Relaxed surfaces of Ba2Ra2O7 (P4/nmm)

Miller indices refer to the conventional cell with roughly a = 3.9 Å, c = 26.4 Å. A slab's termination, or an adsorbate's site, needn't be the most stable one. Unless it was free, the lattice is the bulk crystal's, which may come from another functional.

A (001) slab (4 Ba, 14 O and 4 Ra atoms), relaxed in r2SCAN+rVV10 with the first 13 atoms held:
22
Lattice="3.8823 0 0 0 3.8823 0 0 0 40.325" pbc="T T F"
O 0.971 0.971 12.789
O 2.912 2.912 14.743
Ra 0.971 0.971 15.484
O 2.912 2.912 16.231
O 0.971 0.971 18.205
Ra 2.912 2.912 19.002
O 0.971 0.971 19.68
Ba 0.971 0.971 22.22
O 2.912 2.912 22.169
O 0.971 0.971 24.939
Ba 2.912 2.912 24.887
O 2.912 2.912 27.427
Ra 0.971 0.971 28.106
O 2.912 2.912 7.953
Ba 0.971 0.971 8.719
O 2.912 2.912 9.442
O 0.971 0.971 11.312
Ba 2.912 2.912 12.06
O 2.912 2.912 28.902
O 0.971 0.971 30.849
Ra 2.912 2.912 31.601
O 0.971 0.971 32.346

A (001) slab (4 Ba, 14 O and 4 Ra atoms), relaxed in r2SCAN+rVV10:
22
Lattice="3.8823 0 0 0 3.8823 0 0 0 40.4055" pbc="T T F"
O 0.971 0.971 7.957
Ba 2.912 2.912 8.743
O 0.971 0.971 9.446
O 2.912 2.912 11.387
Ra 0.971 0.971 12.129
O 2.912 2.912 12.874
O 0.971 0.971 14.854
Ra 2.912 2.912 15.651
O 0.971 0.971 16.329
O 2.912 2.912 18.817
Ba 0.971 0.971 18.869
Ba 2.912 2.912 21.537
O 0.971 0.971 21.589
O 2.912 2.912 24.077
Ra 0.971 0.971 24.755
O 2.912 2.912 25.551
O 0.971 0.971 27.532
Ra 2.912 2.912 28.277
O 0.971 0.971 29.018
O 2.912 2.912 30.959
Ba 0.971 0.971 31.662
O 2.912 2.912 32.449

A (110) slab (16 Ba, 56 O and 16 Ra atoms), relaxed in r2SCAN+rVV10:
88
Lattice="5.4904 0 0 0 26.3587 0 0 0 24.1556" pbc="T T F"
Ra 2.745 4.536 7.934
Ra 0 21.823 7.934
Ba 0 1.311 7.987
O 0 3.867 7.958
O 0 5.346 8.008
O 2.745 7.325 7.967
Ra 0 8.073 7.964
O 2.745 8.818 7.985
O 0 17.541 7.985
Ra 2.745 18.285 7.964
O 0 19.034 7.967
O 2.745 21.013 8.008
O 2.745 22.491 7.958
Ba 2.745 25.048 7.987
O 2.745 1.374 8.142
O 0 10.769 8.114
Ba 2.745 11.488 8.126
O 0 12.249 8.13
O 2.745 14.109 8.13
Ba 0 14.87 8.126
O 2.745 15.59 8.114
O 0 24.984 8.142
O 0 1.386 10.571
O 2.745 5.335 10.635
O 0 21.023 10.635
O 2.745 24.972 10.571
Ba 2.745 1.334 10.706
O 2.745 3.862 10.656
Ra 0 4.537 10.681
O 0 7.294 10.662
Ra 2.745 8.038 10.695
O 0 8.782 10.663
O 2.745 10.742 10.722
Ba 0 11.473 10.731
O 2.745 12.221 10.726
O 0 14.138 10.726
Ba 2.745 14.886 10.731
O 0 15.617 10.722
O 2.745 17.577 10.663
Ra 0 18.32 10.695
O 2.745 19.065 10.662
Ra 2.745 21.821 10.681
O 0 22.496 10.656
Ba 0 25.025 10.706
Ba 0 1.334 13.449
O 0 10.742 13.433
Ba 2.745 11.473 13.424
O 0 12.221 13.43
O 2.745 14.138 13.43
Ba 0 14.886 13.424
O 2.745 15.617 13.433
Ba 2.745 25.025 13.449
O 0 3.862 13.5
Ra 2.745 4.537 13.475
O 0 5.335 13.52
O 2.745 7.294 13.493
Ra 0 8.038 13.461
O 2.745 8.782 13.493
O 0 17.577 13.493
Ra 2.745 18.32 13.461
O 0 19.065 13.493
O 2.745 21.023 13.52
Ra 0 21.821 13.475
O 2.745 22.496 13.5
O 2.745 1.386 13.585
O 0 24.972 13.585
O 0 1.374 16.013
O 2.745 10.769 16.041
Ba 0 11.488 16.029
O 2.745 12.249 16.026
O 0 14.109 16.026
Ba 2.745 14.87 16.029
O 0 15.59 16.041
O 2.745 24.984 16.013
O 2.745 5.346 16.148
O 0 21.013 16.148
Ba 2.745 1.311 16.169
O 2.745 3.867 16.198
Ra 0 4.536 16.222
O 0 7.325 16.188
Ra 2.745 8.073 16.192
O 0 8.818 16.171
O 2.745 17.541 16.171
Ra 0 18.285 16.192
O 2.745 19.034 16.188
Ra 2.745 21.823 16.222
O 0 22.491 16.198
Ba 0 25.048 16.169

A (001) slab (4 Ba, 14 O and 4 Ra atoms), relaxed in r2SCAN+rVV10 with the first 14 atoms held:
22
Lattice="3.8823 0 0 0 3.8823 0 0 0 39.7902" pbc="T T F"
Ra 2.912 2.912 12.156
O 0.971 0.971 12.898
O 2.912 2.912 14.851
Ba 0.971 0.971 15.577
O 2.912 2.912 16.329
O 0.971 0.971 18.202
Ba 2.912 2.912 18.955
O 0.971 0.971 19.68
O 2.912 2.912 21.634
Ra 0.971 0.971 22.376
O 2.912 2.912 23.122
O 0.971 0.971 25.097
Ra 2.912 2.912 25.893
O 0.971 0.971 26.572
O 2.912 2.912 7.946
Ra 0.971 0.971 8.706
O 2.912 2.912 9.441
O 0.971 0.971 11.414
Ba 0.971 0.971 29.166
O 2.912 2.912 29.253
O 0.971 0.971 31.724
Ba 2.912 2.912 31.871

A (001) slab (8 Ba, 28 O and 8 Ra atoms), relaxed in r2SCAN+rVV10 with the first 24 atoms held:
44
Lattice="3.8823 0 0 0 3.8823 0 0 0 66.149" pbc="T T F"
Ba 2.912 2.912 18.955
O 0.971 0.971 19.68
O 2.912 2.912 21.634
Ra 0.971 0.971 22.376
O 2.912 2.912 23.122
O 0.971 0.971 25.097
Ra 2.912 2.912 25.893
O 0.971 0.971 26.572
Ba 0.971 0.971 29.112
O 2.912 2.912 29.06
O 0.971 0.971 31.83
Ba 2.912 2.912 31.779
O 2.912 2.912 34.319
Ra 0.971 0.971 34.997
O 2.912 2.912 35.794
O 0.971 0.971 37.768
Ra 2.912 2.912 38.515
O 0.971 0.971 39.256
O 2.912 2.912 41.21
Ba 0.971 0.971 41.935
O 2.912 2.912 42.688
O 0.971 0.971 44.561
Ba 2.912 2.912 45.314
O 0.971 0.971 46.039
O 2.912 2.912 7.933
Ra 0.971 0.971 8.695
O 2.912 2.912 9.428
O 0.971 0.971 11.414
Ra 2.912 2.912 12.149
O 0.971 0.971 12.899
O 2.912 2.912 14.851
Ba 0.971 0.971 15.577
O 2.912 2.912 16.329
O 0.971 0.971 18.203
O 2.912 2.912 47.994
Ra 0.971 0.971 48.735
O 2.912 2.912 49.482
O 0.971 0.971 51.45
Ra 2.912 2.912 52.245
O 0.971 0.971 52.93
Ba 0.971 0.971 55.524
O 2.912 2.912 55.615
O 0.971 0.971 58.082
Ba 2.912 2.912 58.231
